Relaxed structures from a DFT study of Co(CO)(NO) adsorbed on Co/Si-terminated CoSi2(110)

They can include metastable forms and reference structures, such as a clean host or a free molecule. Learned potentials proposed many of the starting structures, and made any amorphous part.

A slab (CCo31NO2Si60), relaxed in rev-vdW-DF2 with the first 54 atoms held:
95
Lattice="11.3475 0 0 -3.7825 10.6985 0 0 0 25" pbc="T T F"
Co 0 0 6
Si 6.935 0.446 6
Si 9.456 1.337 6
Co 5.043 1.783 6
Si 0.63 2.229 6
Si 3.152 3.12 6
Co -1.261 3.566 6
Si 5.674 4.012 6
Si 8.195 4.904 6
Co 3.783 5.349 6
Si -0.63 5.795 6
Si 1.891 6.687 6
Co -2.522 7.132 6
Si 4.413 7.578 6
Si 6.935 8.47 6
Co 2.522 8.915 6
Si -1.891 9.361 6
Si 0.63 10.253 6
Si 1.261 0.446 7.891
Co 8.195 0.892 7.891
Si 3.783 1.337 7.891
Si 6.304 2.229 7.891
Co 1.891 2.675 7.891
Si 8.826 3.12 7.891
Si 0 4.012 7.891
Co 6.935 4.458 7.891
Si 2.522 4.904 7.891
Si 5.043 5.795 7.891
Co 0.63 6.241 7.891
Si 7.565 6.687 7.891
Si -1.261 7.578 7.891
Co 5.674 8.024 7.891
Si 1.261 8.47 7.891
Si 3.782 9.361 7.891
Co -0.63 9.807 7.891
Si 6.304 10.253 7.891
Co 0 0 9.783
Si 6.935 0.446 9.783
Si 9.456 1.337 9.783
Co 5.043 1.783 9.783
Si 0.63 2.229 9.783
Si 3.152 3.12 9.783
Co -1.261 3.566 9.783
Si 5.674 4.012 9.783
Si 8.195 4.904 9.783
Co 3.783 5.349 9.783
Si -0.63 5.795 9.783
Si 1.891 6.687 9.783
Co -2.522 7.132 9.783
Si 4.413 7.578 9.783
Si 6.935 8.47 9.783
Co 2.522 8.915 9.783
Si -1.891 9.361 9.783
Si 0.63 10.253 9.783
Si 1.225 0.44 11.636
Co 8.19 0.886 11.627
Si 3.808 1.327 11.63
Co 6.904 4.455 11.594
Co 0.639 6.245 11.602
Co 5.71 8.033 11.606
Si 6.318 2.227 11.668
Co 1.908 2.643 11.744
Si 8.796 3.124 11.684
Si -0.014 4.033 11.691
Si 2.523 4.933 11.697
Si 5.036 5.822 11.695
Si 7.549 6.662 11.663
Si -1.258 7.549 11.711
Si 1.27 8.469 11.72
Si 3.808 9.353 11.688
Si 6.297 10.251 11.684
Co -0.677 9.826 11.802
Co 5.049 1.819 13.466
Si 0.398 2.239 13.46
Si 3.286 3.314 13.52
Co 8.813 6.819 13.508
Co -3.765 10.676 13.489
Si 6.966 0.422 13.58
Si 9.395 1.358 13.577
Co 9.973 3.695 13.562
Si 5.637 4.081 13.571
Co 3.755 5.535 13.57
Si -0.479 5.823 13.597
Si 1.764 6.668 13.606
Si 4.676 7.661 13.638
Si 6.984 8.362 13.609
Co 2.652 8.798 13.558
Si -2.007 9.108 13.6
Si 0.805 10.245 13.596
Si 7.906 4.731 13.678
Co 2.487 1.198 13.931
N -0.293 10.392 14.99
O -1.201 9.272 15.092
C 2.068 1.602 15.578
O 1.86 1.841 16.685

A slab (CCo31NO2Si60), relaxed in rev-vdW-DF2 with the first 54 atoms held:
95
Lattice="11.3475 0 0 -3.7825 10.6985 0 0 0 25" pbc="T T F"
Co 0 0 6
Si 6.935 0.446 6
Si 9.456 1.337 6
Co 5.043 1.783 6
Si 0.63 2.229 6
Si 3.152 3.12 6
Co -1.261 3.566 6
Si 5.674 4.012 6
Si 8.195 4.904 6
Co 3.783 5.349 6
Si -0.63 5.795 6
Si 1.891 6.687 6
Co -2.522 7.132 6
Si 4.413 7.578 6
Si 6.935 8.47 6
Co 2.522 8.915 6
Si -1.891 9.361 6
Si 0.63 10.253 6
Si 1.261 0.446 7.891
Co 8.195 0.892 7.891
Si 3.783 1.337 7.891
Si 6.304 2.229 7.891
Co 1.891 2.675 7.891
Si 8.826 3.12 7.891
Si 0 4.012 7.891
Co 6.935 4.458 7.891
Si 2.522 4.904 7.891
Si 5.043 5.795 7.891
Co 0.63 6.241 7.891
Si 7.565 6.687 7.891
Si -1.261 7.578 7.891
Co 5.674 8.024 7.891
Si 1.261 8.47 7.891
Si 3.782 9.361 7.891
Co -0.63 9.807 7.891
Si 6.304 10.253 7.891
Co 0 0 9.783
Si 6.935 0.446 9.783
Si 9.456 1.337 9.783
Co 5.043 1.783 9.783
Si 0.63 2.229 9.783
Si 3.152 3.12 9.783
Co -1.261 3.566 9.783
Si 5.674 4.012 9.783
Si 8.195 4.904 9.783
Co 3.783 5.349 9.783
Si -0.63 5.795 9.783
Si 1.891 6.687 9.783
Co -2.522 7.132 9.783
Si 4.413 7.578 9.783
Si 6.935 8.47 9.783
Co 2.522 8.915 9.783
Si -1.891 9.361 9.783
Si 0.63 10.253 9.783
Co 8.212 0.878 11.626
Co 6.9 4.425 11.606
Co 0.624 6.261 11.601
Co 5.722 8.008 11.599
Si 1.263 0.475 11.653
Si 3.785 1.349 11.667
Si 6.311 2.199 11.686
Co 1.889 2.728 11.691
Si 8.801 3.106 11.687
Si -0.031 4.057 11.692
Si 2.523 4.946 11.718
Si 5.062 5.801 11.662
Si 7.576 6.636 11.686
Si -1.258 7.557 11.689
Si 1.286 8.463 11.7
Si 3.835 9.342 11.675
Co -0.645 9.837 11.749
Si 6.31 10.24 11.68
Co 5.051 1.76 13.497
Si 0.339 2.241 13.475
Co 3.806 5.624 13.514
Co -3.751 10.64 13.476
Si 7.013 0.37 13.579
Si 9.382 1.31 13.623
Si 3.319 3.322 13.601
Co 9.958 3.716 13.551
Si 5.652 4.058 13.604
Si -0.452 5.81 13.63
Si 1.762 6.651 13.592
Co 8.877 6.855 13.555
Si 7.013 8.362 13.572
Co 2.697 8.735 13.556
Si -1.962 9.069 13.594
Si 0.884 10.144 13.557
Si 7.907 4.775 13.665
Si 4.754 7.704 13.703
Co 2.712 0.287 14.216
N 1.866 2.06 14.317
O 2.485 3.158 15.082
C -0.853 10.609 15.893
O -0.707 10.335 17.005

A slab (CCo31NO2Si60), relaxed in rev-vdW-DF2 with the first 54 atoms held:
95
Lattice="11.3475 0 0 -3.7825 10.6985 0 0 0 25" pbc="T T F"
Co 0 0 6
Si 6.935 0.446 6
Si 9.456 1.337 6
Co 5.043 1.783 6
Si 0.63 2.229 6
Si 3.152 3.12 6
Co -1.261 3.566 6
Si 5.674 4.012 6
Si 8.195 4.904 6
Co 3.783 5.349 6
Si -0.63 5.795 6
Si 1.891 6.687 6
Co -2.522 7.132 6
Si 4.413 7.578 6
Si 6.935 8.47 6
Co 2.522 8.915 6
Si -1.891 9.361 6
Si 0.63 10.253 6
Si 1.261 0.446 7.891
Co 8.195 0.892 7.891
Si 3.783 1.337 7.891
Si 6.304 2.229 7.891
Co 1.891 2.675 7.891
Si 8.826 3.12 7.891
Si 0 4.012 7.891
Co 6.935 4.458 7.891
Si 2.522 4.904 7.891
Si 5.043 5.795 7.891
Co 0.63 6.241 7.891
Si 7.565 6.687 7.891
Si -1.261 7.578 7.891
Co 5.674 8.024 7.891
Si 1.261 8.47 7.891
Si 3.782 9.361 7.891
Co -0.63 9.807 7.891
Si 6.304 10.253 7.891
Co 0 0 9.783
Si 6.935 0.446 9.783
Si 9.456 1.337 9.783
Co 5.043 1.783 9.783
Si 0.63 2.229 9.783
Si 3.152 3.12 9.783
Co -1.261 3.566 9.783
Si 5.674 4.012 9.783
Si 8.195 4.904 9.783
Co 3.783 5.349 9.783
Si -0.63 5.795 9.783
Si 1.891 6.687 9.783
Co -2.522 7.132 9.783
Si 4.413 7.578 9.783
Si 6.935 8.47 9.783
Co 2.522 8.915 9.783
Si -1.891 9.361 9.783
Si 0.63 10.253 9.783
Co 8.198 0.877 11.607
Co 1.899 2.662 11.607
Co 6.941 4.453 11.646
Si 3.798 1.34 11.698
Si 6.301 2.214 11.692
Si 8.843 3.111 11.694
Si -0.005 3.991 11.693
Si 2.54 4.889 11.69
Si 5.044 5.815 11.679
Co 0.63 6.229 11.654
Si 7.589 6.678 11.698
Si -1.277 7.558 11.699
Co 5.707 8.061 11.656
Si 1.244 8.485 11.676
Si 3.766 9.355 11.695
Co -0.683 9.814 11.657
Si 1.193 0.458 11.78
Si 6.348 10.301 11.778
Si 5.678 4.012 13.51
Si 8.224 4.887 13.533
Co 3.796 5.348 13.548
Si -0.66 5.762 13.521
Si 1.91 6.696 13.497
Co 2.502 8.922 13.546
Si 6.961 0.467 13.565
Si 9.266 1.34 13.576
Co 5.049 1.783 13.559
Si 0.78 2.356 13.578
Si 3.132 3.111 13.572
Co -1.238 3.503 13.583
Co 8.826 7.121 13.594
Si 4.399 7.579 13.557
Si 6.813 8.371 13.578
Si -1.747 9.362 13.58
Si 0.625 10.254 13.558
Co -0.086 0.244 13.852
Co 8.124 9.082 15.192
N 7.57 10.661 15.713
C 8.472 7.982 16.526
O 11.104 0.665 16.643
O 8.704 7.231 17.371

A slab (CCo31NO2Si60), relaxed in rev-vdW-DF2 with the first 54 atoms held:
95
Lattice="11.3475 0 0 -3.7825 10.6985 0 0 0 25" pbc="T T F"
Co 0 0 6
Si 6.935 0.446 6
Si 9.456 1.337 6
Co 5.043 1.783 6
Si 0.63 2.229 6
Si 3.152 3.12 6
Co -1.261 3.566 6
Si 5.674 4.012 6
Si 8.195 4.904 6
Co 3.783 5.349 6
Si -0.63 5.795 6
Si 1.891 6.687 6
Co -2.522 7.132 6
Si 4.413 7.578 6
Si 6.935 8.47 6
Co 2.522 8.915 6
Si -1.891 9.361 6
Si 0.63 10.253 6
Si 1.261 0.446 7.891
Co 8.195 0.892 7.891
Si 3.783 1.337 7.891
Si 6.304 2.229 7.891
Co 1.891 2.675 7.891
Si 8.826 3.12 7.891
Si 0 4.012 7.891
Co 6.935 4.458 7.891
Si 2.522 4.904 7.891
Si 5.043 5.795 7.891
Co 0.63 6.241 7.891
Si 7.565 6.687 7.891
Si -1.261 7.578 7.891
Co 5.674 8.024 7.891
Si 1.261 8.47 7.891
Si 3.782 9.361 7.891
Co -0.63 9.807 7.891
Si 6.304 10.253 7.891
Co 0 0 9.783
Si 6.935 0.446 9.783
Si 9.456 1.337 9.783
Co 5.043 1.783 9.783
Si 0.63 2.229 9.783
Si 3.152 3.12 9.783
Co -1.261 3.566 9.783
Si 5.674 4.012 9.783
Si 8.195 4.904 9.783
Co 3.783 5.349 9.783
Si -0.63 5.795 9.783
Si 1.891 6.687 9.783
Co -2.522 7.132 9.783
Si 4.413 7.578 9.783
Si 6.935 8.47 9.783
Co 2.522 8.915 9.783
Si -1.891 9.361 9.783
Si 0.63 10.253 9.783
Si 1.236 0.456 11.63
Co 8.201 0.896 11.627
Si 3.819 1.344 11.635
Co 6.899 4.449 11.606
Co 0.621 6.237 11.602
Co 5.705 8.027 11.594
Si 6.312 2.23 11.684
Si 8.801 3.129 11.688
Si -0.009 4.012 11.72
Si 2.519 4.933 11.711
Si 5.059 5.82 11.662
Si 7.573 6.66 11.695
Si -1.263 7.55 11.698
Si 1.275 8.448 11.691
Si 3.812 9.358 11.684
Co -0.646 9.839 11.744
Si 6.291 10.255 11.669
Co 1.939 2.655 11.803
Co 5.026 1.807 13.489
Co 3.795 5.665 13.508
Si -2.022 9.17 13.523
Si 0.865 10.242 13.458
Co 7.562 10.664 13.466
Si 6.996 0.425 13.577
Si 9.426 1.36 13.579
Si 0.458 2.236 13.597
Si 3.269 3.376 13.6
Co 9.957 3.681 13.559
Si 5.625 4.121 13.609
Si 7.935 4.822 13.636
Si -0.506 5.813 13.605
Si 1.737 6.658 13.597
Co 8.853 6.95 13.571
Si 6.972 8.403 13.571
Co 2.636 8.784 13.561
Si 4.704 7.751 13.679
Co 2.559 0.591 13.93
N 1.555 2.094 14.992
O 2.463 3.215 15.092
C 2.994 0.197 15.575
O -0.569 10.665 16.683

A slab (CCo31NO2Si60), relaxed in rev-vdW-DF2 with the first 54 atoms held:
95
Lattice="11.3475 0 0 -3.7825 10.6985 0 0 0 25" pbc="T T F"
Co 0 0 6
Si 6.935 0.446 6
Si 9.456 1.337 6
Co 5.043 1.783 6
Si 0.63 2.229 6
Si 3.152 3.12 6
Co -1.261 3.566 6
Si 5.674 4.012 6
Si 8.195 4.904 6
Co 3.783 5.349 6
Si -0.63 5.795 6
Si 1.891 6.687 6
Co -2.522 7.132 6
Si 4.413 7.578 6
Si 6.935 8.47 6
Co 2.522 8.915 6
Si -1.891 9.361 6
Si 0.63 10.253 6
Si 1.261 0.446 7.891
Co 8.195 0.892 7.891
Si 3.783 1.337 7.891
Si 6.304 2.229 7.891
Co 1.891 2.675 7.891
Si 8.826 3.12 7.891
Si 0 4.012 7.891
Co 6.935 4.458 7.891
Si 2.522 4.904 7.891
Si 5.043 5.795 7.891
Co 0.63 6.241 7.891
Si 7.565 6.687 7.891
Si -1.261 7.578 7.891
Co 5.674 8.024 7.891
Si 1.261 8.47 7.891
Si 3.782 9.361 7.891
Co -0.63 9.807 7.891
Si 6.304 10.253 7.891
Co 0 0 9.783
Si 6.935 0.446 9.783
Si 9.456 1.337 9.783
Co 5.043 1.783 9.783
Si 0.63 2.229 9.783
Si 3.152 3.12 9.783
Co -1.261 3.566 9.783
Si 5.674 4.012 9.783
Si 8.195 4.904 9.783
Co 3.783 5.349 9.783
Si -0.63 5.795 9.783
Si 1.891 6.687 9.783
Co -2.522 7.132 9.783
Si 4.413 7.578 9.783
Si 6.935 8.47 9.783
Co 2.522 8.915 9.783
Si -1.891 9.361 9.783
Si 0.63 10.253 9.783
Co 8.194 0.875 11.626
Co 1.86 2.681 11.636
Co 6.942 4.484 11.611
Si 1.245 0.454 11.689
Si 3.79 1.384 11.71
Si 6.306 2.251 11.68
Si 8.836 3.121 11.702
Si 2.554 4.889 11.715
Si 5.04 5.78 11.69
Co 0.635 6.213 11.675
Si 7.575 6.707 11.669
Si -1.247 7.578 11.68
Co 5.661 8.013 11.653
Si 1.28 8.458 11.701
Si 3.777 9.36 11.685
Co -0.602 9.829 11.686
Si 6.306 10.239 11.667
Si -0.056 3.985 11.763
Co 11.318 0.013 13.544
Si 8.12 4.939 13.545
Si 1.958 6.68 13.529
Co -2.509 7.12 13.543
Si 4.419 7.54 13.545
Si 6.952 8.474 13.52
Si -1.956 9.348 13.484
Si 0.728 10.333 13.501
Si 6.968 0.535 13.605
Si 9.389 1.238 13.557
Co 5.071 1.893 13.578
Si 0.648 2.241 13.595
Si 3.051 3.076 13.58
Si 5.854 4.052 13.636
Co 3.85 5.275 13.587
Si -0.634 5.773 13.559
Co 2.554 8.936 13.562
Co 10.003 3.53 13.728
Co 7.89 2.735 14.804
N 9.441 3.327 15.491
C 6.939 2.354 16.25
O 9.885 3.502 16.584
O 6.354 2.113 17.214
